Relaxed point defects in LiSiSe2 (P2/c)

Each is one defect in a periodic cell, named by the atoms that it adds and removes. Nearby atoms may have rearranged, and its site needn't be the most stable one. Unless it was free, the lattice is the bulk crystal's, which may come from another functional.

One interstitial Si atom (Li16Se32Si17, charge +2), relaxed in r2SCAN+rVV10:
65
Lattice="8.5663 -7.6378 -0.0876 -8.5663 -7.6378 0.0876 6.7037 0 -10.84" pbc="T T T"
Se 8.551 -13.23 -10.857
Li 10.942 -4.041 -10.86
Li 11.017 -10.759 -10.753
Se 8.725 -5.626 -10.822
Se 4.571 -9.573 -10.746
Se 8.756 -9.497 -10.671
Li 6.802 -3.776 -10.723
Se 4.73 -2.071 -10.702
Se 0.379 -9.416 -10.566
Si -0.942 -7.533 -10.175
Si 7.686 -7.469 -10.208
Si 4.026 -13.488 -8.638
Si 4.02 -5.861 -8.629
Se 11.305 -7.75 -8.314
Se 2.773 -3.989 -8.253
Se 2.986 -11.557 -8.249
Se 2.819 -7.808 -8.181
Li 4.966 -9.607 -8.102
Li 9.308 -5.293 -8.11
Li 5.072 -1.979 -8.058
Se -1.325 -7.826 -7.886
Se 7.241 -7.766 -7.941
Si 0.726 -5.512 -7.917
Se 7.062 -3.935 -7.923
Se 7.248 -11.648 -7.838
Si 6.027 -13.542 -7.466
Si 6.015 -5.845 -7.471
Si 10.858 -7.476 -6.038
Si 2.32 -7.55 -5.892
Se 9.737 -9.486 -5.574
Se 1.115 -9.5 -5.501
Li 3.276 -11.493 -5.406
Li 7.483 -10.998 -5.388
Se 5.273 -9.69 -5.445
Se 1.23 -5.672 -5.368
Se 5.331 -2.035 -5.448
Se 1.257 -13.265 -5.349
Li -0.99 -11.422 -5.33
Li 3.309 -3.79 -5.264
Se 5.484 -5.802 -5.216
Se -3.005 -5.836 -5.124
Si -4.231 -7.786 -4.829
Si 4.339 -7.795 -4.795
Si 0.622 -9.42 -3.236
Si 0.603 -1.798 -3.224
Se 7.887 -7.542 -2.892
Se -0.456 -3.725 -2.858
Se -0.476 -11.321 -2.82
Se -0.6 -7.49 -2.783
Li 1.553 -13.126 -2.739
Li 5.915 -9.968 -2.709
Li -2.677 -9.904 -2.617
Se -4.734 -7.576 -2.559
Li 1.614 -5.527 -2.586
Se 3.915 -7.534 -2.52
Se 3.704 -3.734 -2.521
Se 3.724 -11.36 -2.405
Si 2.628 -9.433 -2.096
Si 2.61 -1.839 -2.1
Si 7.491 -7.808 -0.62
Si -1.003 -7.777 -0.509
Li -4.485 -6.436 -0.377
Se 6.367 -5.817 -0.157
Li -0.16 -11.369 -0.122
Se -2.13 -5.741 -0.058

One interstitial Si atom (Li16Se32Si17, charge +4), relaxed in r2SCAN+rVV10:
65
Lattice="8.5663 -7.6378 -0.0876 -8.5663 -7.6378 0.0876 6.7037 0 -10.84" pbc="T T T"
Se 4.649 -9.739 -10.784
Se 8.828 -9.564 -10.759
Se 8.75 -5.695 -10.831
Se 0.286 -9.569 -10.67
Li 6.758 -3.98 -10.591
Si 7.687 -7.566 -10.366
Si -0.888 -7.579 -10.267
Si 4.076 -13.516 -8.762
Si 3.933 -5.886 -8.772
Se 11.465 -7.824 -8.381
Li 0.873 -5.559 -8.39
Se 3.022 -11.631 -8.257
Se 2.575 -7.769 -8.336
Se 2.88 -3.985 -8.268
Li 4.791 -9.584 -8.209
Li 9.333 -5.337 -8.203
Li 4.971 -2.229 -8.231
Se 7.101 -7.904 -8.124
Se -1.27 -7.926 -7.98
Se 7.049 -4.042 -7.972
Si 6.113 -13.657 -7.629
Si 5.933 -5.944 -7.647
Se 7.467 -11.754 -7.497
Si 2.227 -7.674 -6.065
Si 11.026 -7.502 -6.125
Se 9.763 -9.475 -5.751
Se 1.016 -9.554 -5.607
Se 5.369 -9.6 -5.545
Li 7.458 -7.807 -5.516
Li 7.581 -4.026 -5.485
Li 3.425 -3.725 -5.475
Se 5.46 -2.084 -5.501
Se 1.291 -13.376 -5.426
Li 3.2 -11.368 -5.411
Se 5.457 -5.867 -5.351
Se -2.915 -5.873 -5.232
Si -0.726 -4.853 -5.242
Se 1.391 -5.721 -5.132
Si 4.244 -7.813 -4.907
Si -4.172 -7.972 -4.696
Si 0.686 -1.81 -3.412
Si 0.584 -9.492 -3.309
Se -0.68 -3.728 -3.207
Se -0.442 -11.442 -2.946
Li 5.705 -9.867 -2.863
Se -0.712 -7.623 -2.85
Se 8.069 -7.533 -2.945
Li 1.676 -13.205 -2.72
Se 3.677 -11.417 -2.644
Li -2.618 -10.025 -2.638
Se 3.904 -7.606 -2.62
Se 3.72 -3.828 -2.636
Se -4.693 -7.639 -2.478
Li 1.86 -5.756 -2.5
Si 2.605 -9.51 -2.191
Si 2.643 -1.948 -2.166
Si 7.52 -7.903 -0.68
Si -1.072 -7.856 -0.564
Li -0.126 -11.493 -0.36
Se 6.34 -5.919 -0.281
Se -2.263 -5.876 -0.186
Se -1.95 -2.239 -0.203
Li 4.289 -11.327 -0.081
Li 4.313 -3.843 -0.073
Se 1.882 -13.264 -0.025

One interstitial Si atom (Li16Se32Si17, charge -2), relaxed in r2SCAN+rVV10:
65
Lattice="8.5663 -7.6378 -0.0876 -8.5663 -7.6378 0.0876 6.7037 0 -10.84" pbc="T T T"
Li 10.747 -4.2 -10.87
Se 4.379 -9.506 -10.788
Li 6.805 -3.826 -10.762
Si 7.803 -9.721 -10.565
Se 0.357 -9.456 -10.606
Si -0.849 -7.485 -10.212
Si 7.395 -7.494 -10.175
Si 4.022 -13.56 -8.651
Si 3.98 -5.678 -8.665
Se 2.935 -11.645 -8.324
Se 2.682 -7.561 -8.349
Li 5.102 -9.845 -8.242
Se 11.337 -7.801 -8.244
Se 2.89 -3.805 -8.194
Li 9.189 -5.395 -8.143
Li 4.974 -2.114 -8.149
Li 0.795 -5.379 -8.032
Se 7.12 -3.771 -7.967
Se 7.092 -11.673 -7.926
Se -1.229 -7.796 -7.932
Se 7.269 -7.522 -7.871
Si 6.046 -13.573 -7.517
Si 6.007 -5.653 -7.514
Si 2.317 -7.535 -6.043
Si 10.886 -7.462 -5.988
Se 5.467 -9.566 -5.639
Se 9.729 -9.472 -5.602
Li 3.306 -11.278 -5.535
Se 1.405 -9.479 -5.516
Li 3.273 -3.89 -5.47
Se 1.245 -13.26 -5.413
Li -0.856 -10.474 -5.416
Li -0.803 -3.994 -5.385
Se 5.27 -2.035 -5.445
Se 1.308 -5.669 -5.33
Se 5.504 -5.652 -5.276
Se -2.968 -5.893 -5.164
Si 4.401 -7.704 -5.082
Si -4.239 -7.783 -4.724
Si 0.657 -1.803 -3.262
Se 3.812 -11.479 -2.944
Se -0.463 -11.343 -2.905
Li 5.935 -9.905 -2.95
Se 7.989 -7.515 -2.931
Se -0.432 -3.708 -2.879
Li 1.605 -13.047 -2.798
Se 4.059 -7.566 -2.822
Se -0.6 -7.597 -2.677
Li 1.592 -5.665 -2.703
Li -2.638 -9.951 -2.583
Se -4.652 -7.545 -2.455
Se 3.716 -3.752 -2.531
Si 2.906 -9.518 -2.318
Si 2.672 -1.826 -2.12
Si 0.603 -9.528 -2.042
Si 7.593 -7.841 -0.657
Si -1.295 -7.594 -0.465
Li -0.4 -11.753 -0.266
Li 4.056 -11.782 -0.32
Se 6.277 -5.943 -0.194
Se 1.875 -13.191 -0.083
Se 3.4 -9.397 -0.077
Se 1.906 -5.75 -0.086
Se -2.379 -5.563 -0.119
Se -1.88 -2.094 0.016

One interstitial Si atom (Li16Se32Si17, charge -4), loosely relaxed in r2SCAN+rVV10:
65
Lattice="8.5663 -7.6378 -0.0876 -8.5663 -7.6378 0.0876 6.7037 0 -10.84" pbc="T T T"
Se 4.627 -2.011 -10.798
Se 8.74 -1.905 -10.825
Se 8.713 -9.457 -10.68
Li 2.449 -10.963 -10.638
Si 5.284 -7.594 -10.279
Si -0.929 -7.547 -10.226
Si 7.62 -7.465 -10.09
Si 4.043 -13.532 -8.723
Si 4.247 -4.794 -8.705
Li 9.415 -5.505 -8.367
Se 2.279 -3.65 -8.408
Se 2.074 -7.988 -8.264
Se 11.468 -7.834 -8.341
Si 4.282 -7.076 -8.29
Se 2.961 -11.657 -8.221
Li 5.127 -10.148 -8.174
Li 5.469 -2.391 -8.153
Li 0.818 -5.621 -8.05
Se 7.244 -11.726 -7.967
Se -1.351 -7.842 -7.946
Se 7.937 -7.569 -7.825
Si 6.371 -5.55 -7.815
Se 7.739 -3.721 -7.811
Si 6.032 -13.542 -7.59
Si 4.609 -7.669 -6.065
Si 10.973 -7.559 -6.083
Si 2.288 -7.615 -5.979
Li 3.376 -3.892 -5.748
Se 5.47 -9.667 -5.589
Se 9.744 -9.494 -5.649
Se 5.625 -5.668 -5.478
Se 5.445 -2.089 -5.453
Se 1.206 -9.546 -5.379
Li -0.744 -4.329 -5.363
Li 7.893 -4.289 -5.381
Se 1.517 -13.314 -5.273
Se 1.449 -5.664 -5.292
Li 3.373 -11.3 -5.243
Se -3.021 -5.857 -5.229
Si -4.16 -7.874 -4.807
Si 0.641 -1.77 -3.325
Si 0.624 -9.367 -3.143
Li 5.686 -9.615 -2.934
Se 7.982 -7.479 -2.928
Se -0.538 -3.606 -2.936
Se -0.368 -11.396 -2.821
Li 1.714 -13.113 -2.702
Se -0.6 -7.578 -2.711
Se 3.885 -7.591 -2.662
Li 1.694 -6.027 -2.677
Li -2.409 -9.72 -2.619
Se 3.718 -11.311 -2.51
Se -4.606 -7.555 -2.531
Se 3.804 -3.703 -2.471
Si 2.673 -1.826 -2.222
Si 2.653 -9.336 -2.085
Si 7.494 -7.802 -0.661
Se -2.166 -5.511 -0.257
Li -0.061 -3.876 -0.257
Li 0.025 -11.344 -0.184
Se 6.329 -5.819 -0.242
Se 1.931 -13.336 -0.121
Se 1.895 -5.648 -0.107
Se -2.056 -9.702 0.002
Li -4.445 -4.275 0.008

One interstitial Si atom (Li16Se32Si17, charge +3, atomic moments summing to 0.6 μB), relaxed in r2SCAN+rVV10:
65
Lattice="8.5663 -7.6378 -0.0876 -8.5663 -7.6378 0.0876 6.7037 0 -10.84" pbc="T T T"
Li 11.07 -10.829 -10.848
Se 4.519 -9.52 -10.803
Se 8.671 -5.6 -10.808
Se 8.761 -9.472 -10.674
Li 6.702 -3.81 -10.717
Se 4.748 -2.004 -10.687
Se 0.372 -9.514 -10.57
Se 0.385 -5.749 -10.502
Si 7.659 -7.462 -10.21
Si -0.861 -7.587 -10.104
Si 3.987 -5.872 -8.665
Si 4.07 -13.472 -8.629
Se 3.015 -11.545 -8.294
Se 11.346 -7.731 -8.332
Se 2.699 -3.98 -8.29
Li 4.89 -9.544 -8.131
Se 2.804 -7.811 -8.146
Li 9.301 -5.219 -8.131
Se 7.184 -7.745 -7.951
Si 0.721 -5.347 -8.004
Li 5.117 -1.897 -8.024
Se 7.299 -11.663 -7.879
Se 7.024 -3.898 -7.912
Se -1.266 -7.845 -7.827
Si 5.976 -5.81 -7.493
Si 6.053 -13.58 -7.428
Si 10.87 -7.443 -6.061
Si 2.27 -7.55 -5.882
Se 9.744 -9.448 -5.579
Se 5.23 -9.647 -5.469
Se 1.09 -9.502 -5.496
Se 1.138 -5.651 -5.517
Se 1.245 -13.234 -5.405
Li 3.253 -11.453 -5.426
Li 7.465 -10.813 -5.44
Li 7.558 -3.898 -5.369
Se 5.343 -1.974 -5.41
Li 3.31 -3.711 -5.262
Se 5.419 -5.768 -5.244
Se -3.008 -5.787 -5.105
Si 4.299 -7.759 -4.782
Si -4.249 -7.742 -4.778
Si 0.614 -9.391 -3.225
Si 0.585 -1.787 -3.23
Se 7.958 -7.477 -2.875
Se -0.52 -3.69 -2.899
Li 1.618 -13.081 -2.837
Se -0.434 -11.318 -2.773
Se -0.612 -7.451 -2.814
Li -2.661 -9.957 -2.664
Li 5.868 -9.916 -2.729
Li 1.541 -5.44 -2.556
Se 3.682 -3.717 -2.556
Se -4.832 -7.463 -2.519
Se 3.935 -7.516 -2.499
Se 3.694 -11.341 -2.437
Si 2.627 -9.409 -2.107
Si 2.597 -1.818 -2.131
Si 7.575 -7.768 -0.609
Si -1.022 -7.718 -0.541
Li -0.128 -11.288 -0.102
Se -2.298 -5.773 -0.107
Se 6.499 -5.761 -0.131
Li 4.23 -4.295 -0.096
Li -4.252 -7.707 0.024

One interstitial Si atom (Li16Se32Si17, charge +1, atomic moments summing to 0.4 μB), relaxed in r2SCAN+rVV10:
65
Lattice="8.5663 -7.6378 -0.0876 -8.5663 -7.6378 0.0876 6.7037 0 -10.84" pbc="T T T"
Se 8.811 -13.336 -10.849
Li 11.024 -11.05 -10.836
Se 4.524 -9.558 -10.77
Li 6.652 -3.824 -10.76
Se 8.811 -9.459 -10.692
Li 2.309 -7.528 -10.733
Se 4.683 -2.027 -10.688
Se 0.385 -9.441 -10.578
Si -0.901 -7.519 -10.166
Si 7.675 -7.466 -10.23
Si 3.996 -13.466 -8.613
Si 4.04 -5.772 -8.631
Se 2.914 -11.541 -8.266
Se 11.213 -7.709 -8.339
Se 2.731 -3.935 -8.213
Li 4.931 -9.625 -8.109
Se 2.882 -7.752 -8.127
Li 9.29 -5.356 -8.102
Li 5.089 -1.978 -8.061
Se 7.301 -7.734 -7.964
Se 7.198 -11.629 -7.889
Se -1.359 -7.789 -7.897
Si 0.72 -5.428 -7.926
Se 7.095 -3.904 -7.915
Si 5.971 -13.513 -7.457
Si 6.019 -5.815 -7.489
Si 10.85 -7.471 -6.054
Si 2.293 -7.513 -5.861
Se 9.73 -9.486 -5.596
Se 5.289 -9.614 -5.464
Se 1.124 -9.497 -5.535
Li 3.28 -11.454 -5.402
Li 7.464 -11.005 -5.415
Se 5.357 -1.982 -5.447
Se 1.259 -13.262 -5.326
Li -0.955 -11.47 -5.31
Se 1.205 -5.646 -5.33
Li 3.307 -3.752 -5.298
Se 5.451 -5.732 -5.223
Se -3.037 -5.771 -5.113
Si -4.236 -7.749 -4.818
Si 4.333 -7.736 -4.789
Si 0.648 -9.388 -3.258
Si 0.598 -1.775 -3.239
Se 7.888 -7.522 -2.879
Se -0.484 -3.691 -2.861
Se -0.418 -11.307 -2.795
Se -0.623 -7.494 -2.795
Li 1.657 -13.092 -2.723
Li -2.632 -9.906 -2.656
Li 5.914 -9.867 -2.717
Se -4.783 -7.479 -2.555
Li 1.593 -5.454 -2.617
Se 3.719 -3.685 -2.565
Se 3.738 -11.318 -2.496
Se 3.96 -7.506 -2.506
Si 2.651 -9.398 -2.123
Si 2.61 -1.795 -2.136
Si 7.513 -7.789 -0.604
Si -1.03 -7.758 -0.527
Li -0.047 -11.382 -0.067
Se -2.277 -5.801 -0.09
Se 6.432 -5.77 -0.12
Li 4.193 -4.182 -0.063
Se 1.945 -5.587 -0.024

One interstitial Si atom (Li16Se32Si17, charge -1, atomic moments summing to 0.5 μB), loosely relaxed in r2SCAN+rVV10:
65
Lattice="8.5663 -7.6378 -0.0876 -8.5663 -7.6378 0.0876 6.7037 0 -10.84" pbc="T T T"
Se 10.078 -9.532 -10.86
Li 10.744 -4.163 -10.861
Li 6.807 -3.805 -10.773
Si 7.804 -9.608 -10.696
Se 4.444 -9.542 -10.742
Se 0.374 -9.404 -10.616
Si -0.87 -7.466 -10.239
Si 7.386 -7.424 -10.102
Si 4.013 -13.531 -8.688
Si 3.976 -5.722 -8.621
Se 2.916 -11.626 -8.322
Se 11.358 -7.782 -8.256
Se 2.676 -7.607 -8.307
Li 5.011 -9.82 -8.155
Se 2.892 -3.839 -8.196
Li 9.202 -5.381 -8.125
Li 4.971 -2.113 -8.148
Se 7.107 -11.584 -7.975
Se -1.229 -7.74 -7.954
Li 0.788 -5.383 -8.031
Se 7.102 -3.806 -7.976
Se 7.263 -7.567 -7.826
Si 6.049 -13.507 -7.582
Si 5.997 -5.681 -7.469
Si 2.314 -7.518 -5.997
Si 10.896 -7.457 -5.999
Se 5.457 -9.568 -5.592
Se 9.748 -9.472 -5.616
Li 3.287 -11.298 -5.536
Li -0.857 -10.512 -5.477
Se 5.293 -2.017 -5.456
Se 1.243 -13.263 -5.416
Se 1.394 -9.455 -5.407
Li -0.806 -3.965 -5.39
Li 3.281 -3.87 -5.449
Se 1.304 -5.646 -5.317
Se -2.972 -5.824 -5.228
Se 5.505 -5.665 -5.23
Si 4.392 -7.712 -5.024
Si -4.207 -7.752 -4.766
Si 0.675 -1.789 -3.275
Se 3.844 -11.523 -2.95
Se -0.493 -11.4 -2.943
Li 5.972 -9.91 -2.935
Se 7.977 -7.523 -2.938
Se -0.401 -3.698 -2.871
Li 1.615 -13.114 -2.811
Se 4.025 -7.596 -2.752
Li 1.606 -5.626 -2.699
Li -2.647 -9.938 -2.606
Se -0.566 -7.627 -2.645
Se -4.608 -7.53 -2.485
Se 3.725 -3.731 -2.517
Si 2.941 -9.587 -2.303
Si 0.619 -9.601 -2.194
Si 2.687 -1.794 -2.131
Si 7.565 -7.839 -0.666
Si -1.278 -7.613 -0.437
Li -0.475 -11.738 -0.318
Li -4.511 -4.281 -0.267
Se 6.239 -5.936 -0.234
Se 1.831 -13.16 -0.118
Se 1.931 -5.751 -0.063
Se -2.351 -5.6 -0.081
Se -1.909 -2.094 0.013

One interstitial Si atom (Li16Se32Si17, charge -3, atomic moments summing to 0.4 μB), loosely relaxed in r2SCAN+rVV10:
65
Lattice="8.5663 -7.6378 -0.0876 -8.5663 -7.6378 0.0876 6.7037 0 -10.84" pbc="T T T"
Se 8.731 -1.908 -10.856
Li 2.297 -4.161 -10.787
Se 4.648 -2.006 -10.792
Li 2.405 -11.025 -10.671
Se 8.759 -9.448 -10.635
Si 5.284 -7.706 -10.405
Si -0.912 -7.534 -10.224
Si 7.603 -7.472 -10.143
Si 4.333 -5.098 -8.808
Si 4.045 -13.493 -8.721
Si 4.213 -7.329 -8.356
Li 9.411 -5.453 -8.352
Se 1.991 -8.013 -8.251
Se 11.415 -7.766 -8.344
Se 2.633 -3.672 -8.297
Se 2.963 -11.619 -8.218
Li 5.29 -2.242 -8.151
Li 5.164 -10.188 -8.137
Se 7.275 -11.721 -7.979
Se -1.38 -7.847 -7.951
Li 0.909 -5.54 -8.045
Se 7.814 -7.478 -7.843
Si 6.399 -5.464 -7.793
Se 7.689 -3.635 -7.787
Si 6.043 -13.532 -7.589
Si 4.586 -7.733 -6.091
Si 10.968 -7.522 -6.074
Si 2.264 -7.62 -5.953
Se 9.714 -9.447 -5.685
Se 5.482 -9.689 -5.554
Li 3.384 -3.863 -5.569
Se 5.584 -5.697 -5.543
Se 5.454 -2.059 -5.456
Li -0.756 -4.345 -5.366
Se 1.496 -13.285 -5.269
Se 1.195 -9.546 -5.335
Se 1.438 -5.664 -5.286
Li 7.874 -4.244 -5.347
Li 3.371 -11.31 -5.23
Se -3.017 -5.837 -5.228
Si -4.161 -7.851 -4.804
Si 0.618 -1.749 -3.353
Si 0.64 -9.391 -3.093
Se -0.557 -3.59 -2.964
Li 5.692 -9.599 -2.926
Se 7.975 -7.457 -2.933
Se -0.347 -11.419 -2.798
Li 1.741 -13.109 -2.688
Li -2.429 -9.763 -2.659
Se 3.881 -7.576 -2.672
Li 1.712 -5.998 -2.672
Se -0.575 -7.591 -2.636
Se 3.744 -11.306 -2.478
Se -4.614 -7.551 -2.533
Se 3.764 -3.71 -2.531
Si 2.653 -1.818 -2.256
Si 2.683 -9.334 -2.061
Si 7.512 -7.789 -0.665
Li -0.094 -3.84 -0.367
Se -2.189 -5.593 -0.312
Se 6.336 -5.815 -0.239
Se 2 -13.336 -0.091
Li 0.073 -11.403 -0.139
Se 1.852 -5.62 -0.098
Se -2.067 -9.804 -0.05

One interstitial Se atom (Li16Se33Si16, charge +2), loosely relaxed in r2SCAN+rVV10:
65
Lattice="8.5663 -7.6378 -0.0876 -8.5663 -7.6378 0.0876 6.7037 0 -10.84" pbc="T T T"
Se 8.742 -5.689 -10.854
Li 11.04 -10.953 -10.807
Se 4.655 -9.684 -10.793
Li 6.696 -3.858 -10.78
Se 0.12 -9.461 -10.668
Se 8.795 -9.536 -10.734
Si 7.69 -7.528 -10.282
Si -1.018 -7.454 -10.224
Si 3.82 -13.184 -8.95
Li 1.218 -5.548 -8.786
Si 4.098 -5.858 -8.726
Se 5.921 -12.246 -8.505
Se 2.531 -11.486 -8.37
Se 2.633 -7.692 -8.333
Se 11.639 -7.602 -8.28
Li 4.583 -9.702 -8.188
Li 9.177 -5.516 -8.179
Se 3.059 -3.94 -8.247
Li 5.054 -2.131 -8.154
Se -1.308 -8.07 -7.957
Se 7.356 -7.837 -7.994
Se 7.072 -4.012 -7.979
Si 6.074 -5.958 -7.551
Si -1.858 -6.12 -6.941
Se 0.004 -4.8 -6.749
Si 2.353 -7.602 -6.048
Si 11.01 -7.384 -6.027
Se 9.857 -9.392 -5.654
Se 5.177 -9.767 -5.614
Se 1.076 -9.46 -5.562
Li 7.521 -10.492 -5.507
Se 5.411 -2.002 -5.469
Se 1.294 -13.247 -5.369
Li 3.163 -11.429 -5.382
Li -1.033 -11.319 -5.431
Li 3.458 -3.694 -5.354
Se 5.557 -5.895 -5.298
Se 1.515 -5.661 -5.161
Se -2.955 -5.865 -4.983
Si 4.348 -7.832 -4.922
Si -4.177 -7.809 -4.691
Si 0.611 -9.43 -3.271
Si 0.639 -1.7 -3.307
Se -0.484 -11.348 -2.952
Se -0.455 -3.629 -3.032
Se 7.897 -7.474 -2.938
Li 1.599 -13.171 -2.766
Se -0.613 -7.524 -2.793
Li 5.913 -9.978 -2.679
Li -2.682 -9.917 -2.677
Se 3.828 -7.54 -2.681
Se 3.725 -11.37 -2.512
Li 1.484 -5.412 -2.458
Se 3.641 -3.698 -2.548
Se -4.604 -7.561 -2.425
Si 2.622 -9.469 -2.162
Si 2.608 -1.757 -2.149
Si 7.384 -7.733 -0.663
Si -1.037 -7.796 -0.524
Se 5.976 -5.883 -0.469
Li -0.176 -11.549 -0.339
Se -2.228 -5.827 -0.154
Se 1.899 -13.266 -0.142
Li -4.345 -10.939 0.019
Se -2.024 -2.049 0.019

One interstitial Se atom (Li16Se33Si16, charge +4), loosely relaxed in r2SCAN+rVV10:
65
Lattice="8.5663 -7.6378 -0.0876 -8.5663 -7.6378 0.0876 6.7037 0 -10.84" pbc="T T T"
Se 4.605 -13.288 -10.785
Li 11.072 -11.075 -10.806
Se 5.022 -9.771 -10.755
Se 4.654 -1.908 -10.804
Se 8.887 -9.443 -10.676
Se 0.359 -5.741 -10.71
Se 8.662 -1.928 -10.736
Li 7.04 -11.663 -10.608
Si 7.73 -7.46 -10.31
Si -0.867 -7.476 -10.121
Se 2.843 -9.29 -9.925
Si 4.047 -5.786 -8.738
Si 4.044 -13.661 -8.562
Se 11.376 -7.932 -8.377
Li 9.007 -5.436 -8.427
Se 2.988 -3.895 -8.271
Se 2.491 -7.515 -8.17
Li 5.073 -2.095 -8.158
Li 0.756 -5.234 -8.129
Li 5.509 -9.675 -7.97
Se 7.365 -7.705 -8.023
Se 7.047 -3.917 -7.988
Se 7.106 -11.655 -7.934
Se -1.296 -7.832 -7.862
Se 2.681 -11.881 -7.808
Si 6.03 -5.846 -7.549
Si 6.058 -13.57 -7.426
Si 11.012 -7.564 -6.133
Se 1.601 -13.029 -5.879
Si 2.331 -7.53 -5.777
Se 9.568 -9.278 -5.624
Se 1.197 -9.517 -5.479
Se 5.364 -2.002 -5.509
Li 7.607 -11.409 -5.437
Li -1.062 -11.177 -5.366
Se 5.468 -9.603 -5.445
Se 1.297 -5.636 -5.407
Li 3.361 -3.822 -5.416
Se 5.553 -5.771 -5.29
Li 3.626 -11.345 -5.051
Se -2.974 -5.815 -5.084
Si 4.439 -7.754 -4.852
Si -4.165 -7.787 -4.731
Si 0.673 -9.435 -3.224
Si 0.619 -1.682 -3.245
Se -0.616 -7.532 -2.867
Se 7.997 -7.365 -2.883
Se -0.436 -3.621 -2.877
Se -0.393 -11.356 -2.812
Li -2.648 -9.954 -2.845
Li 1.552 -5.373 -2.766
Li 5.948 -9.879 -2.709
Se 3.716 -3.657 -2.66
Se 4.046 -7.591 -2.561
Li 1.699 -13.098 -2.457
Se 3.758 -11.356 -2.45
Se -4.645 -7.519 -2.475
Si 2.686 -9.429 -2.101
Si 2.641 -1.773 -2.148
Li 4.179 -5.507 -1.03
Si -0.957 -7.688 -0.604
Si 7.572 -7.694 -0.61
Se -2.357 -5.916 -0.179
Se 1.912 -5.539 -0.105
Li -0.197 -3.83 -0.075

One interstitial Se atom (Li16Se33Si16, charge -2), loosely relaxed in r2SCAN+rVV10:
65
Lattice="8.5663 -7.6378 -0.0876 -8.5663 -7.6378 0.0876 6.7037 0 -10.84" pbc="T T T"
Se 7.791 -10.24 -10.8
Se 4.305 -9.468 -10.803
Se 0.266 -5.795 -10.762
Se 4.684 -2.051 -10.796
Se 10.159 -8.29 -10.747
Se 0.304 -9.579 -10.56
Li 10.339 -10.927 -10.49
Si 7.825 -7.782 -10.358
Si -0.827 -7.574 -10.154
Si 4.02 -5.842 -8.764
Si 4.067 -13.493 -8.607
Se 2.85 -11.658 -8.435
Se 2.645 -7.68 -8.29
Li 5.098 -9.886 -8.247
Li 9.178 -5.416 -8.243
Se 2.976 -3.931 -8.212
Se 11.53 -7.802 -8.1
Li 0.81 -5.464 -8.085
Li 5.017 -2.134 -8.126
Se 7.383 -7.763 -8.034
Se 7.076 -3.9 -8.029
Se -1.309 -7.836 -7.87
Se 7.206 -11.667 -7.847
Si 6.073 -5.877 -7.658
Si 6.078 -13.522 -7.476
Si 2.378 -7.443 -5.999
Si 10.948 -7.446 -5.89
Se 5.36 -9.69 -5.597
Se 9.742 -9.423 -5.569
Li -0.98 -10.888 -5.537
Se 1.277 -9.435 -5.442
Se 5.655 -5.828 -5.403
Li 3.363 -3.852 -5.386
Se 5.326 -2.014 -5.441
Se 1.344 -13.213 -5.337
Se 1.344 -5.618 -5.295
Li -0.844 -4.042 -5.29
Li 3.357 -11.35 -5.116
Se -3.015 -5.822 -5.117
Si 4.424 -7.764 -5.015
Si -4.189 -7.785 -4.648
Si 0.689 -1.772 -3.221
Se -0.451 -11.291 -3.073
Si 0.729 -9.352 -3.15
Se 8.024 -7.486 -2.867
Li 5.798 -9.81 -2.783
Se -0.662 -7.542 -2.792
Se 4.024 -7.523 -2.823
Se -0.445 -3.646 -2.842
Li 1.805 -5.603 -2.678
Li 1.626 -13.047 -2.621
Li -2.609 -9.781 -2.623
Se 3.788 -3.703 -2.561
Se 3.718 -11.303 -2.359
Se -4.607 -7.534 -2.391
Si 2.696 -1.819 -2.055
Si 2.59 -9.435 -1.745
Li -0.91 -11.404 -0.582
Si 7.603 -7.852 -0.606
Si -1.034 -7.772 -0.471
Se -2.25 -5.769 -0.171
Li 3.967 -4.79 -0.225
Se 6.373 -5.915 -0.145
Se 1.619 -5.574 -0.097
Li -0.161 -3.834 -0.035

One interstitial Se atom (Li16Se33Si16, charge -4), loosely relaxed in r2SCAN+rVV10:
65
Lattice="8.5663 -7.6378 -0.0876 -8.5663 -7.6378 0.0876 6.7037 0 -10.84" pbc="T T T"
Li 6.63 -11.478 -10.813
Se 4.799 -9.531 -10.815
Se 0.338 -9.361 -10.699
Si -0.835 -7.43 -10.219
Si 8.11 -7.491 -9.918
Se 2.39 -10.743 -8.928
Se 10.148 -7.987 -8.679
Si 12.881 -6.893 -8.692
Si 4 -5.651 -8.687
Li 9.313 -4.889 -8.438
Se 2.824 -3.788 -8.36
Se 2.837 -7.601 -8.283
Li 4.745 -9.73 -8.215
Li 0.664 -5.279 -8.151
Li 4.917 -1.982 -8.165
Se 7.054 -11.523 -7.971
Se -0.79 -7.613 -7.925
Se 7.044 -3.794 -7.926
Se 6.976 -7.628 -7.813
Se 3.204 -12.776 -7.574
Si 6.15 -13.572 -7.546
Si 5.923 -5.673 -7.471
Si 10.92 -7.14 -6.483
Si 2.348 -7.41 -6.014
Se 9.719 -9.364 -5.65
Li 7.804 -11.171 -5.568
Se 1.161 -9.389 -5.631
Se 5.28 -1.943 -5.555
Se 5.339 -9.593 -5.498
Li 7.83 -3.979 -5.514
Se 1.34 -5.552 -5.377
Li 3.233 -3.6 -5.383
Li 3.601 -11.678 -5.242
Se 5.425 -5.655 -5.189
Se 1.131 -13.328 -5.131
Se -2.743 -5.944 -5.121
Si -4.339 -7.687 -4.904
Si 4.35 -7.714 -4.884
Si 0.722 -9.38 -3.362
Si 0.739 -1.696 -3.343
Se -0.467 -11.213 -2.93
Se 7.979 -7.48 -2.876
Se -0.332 -3.622 -2.872
Li 6.056 -9.831 -2.787
Li 1.794 -13.217 -2.689
Se 3.913 -11.404 -2.66
Li -2.634 -9.694 -2.654
Se -0.307 -7.422 -2.66
Li 1.666 -5.452 -2.713
Se 3.976 -7.561 -2.589
Se 3.773 -3.628 -2.596
Se -4.464 -7.518 -2.478
Si 2.737 -9.528 -2.289
Si 2.728 -1.68 -2.174
Si 7.546 -7.727 -0.61
Si -0.62 -7.77 -0.319
Li 4.241 -4.508 -0.233
Se 1.988 -13.186 -0.139
Li 4.199 -11.246 -0.08
Se 2.096 -9.698 -0.136
Se 6.474 -5.764 -0.115
Se 1.954 -5.529 -0.066
Se -1.975 -5.775 -0.046
Li -0.031 -3.778 0.001
Se -2.029 -2.006 -0.006
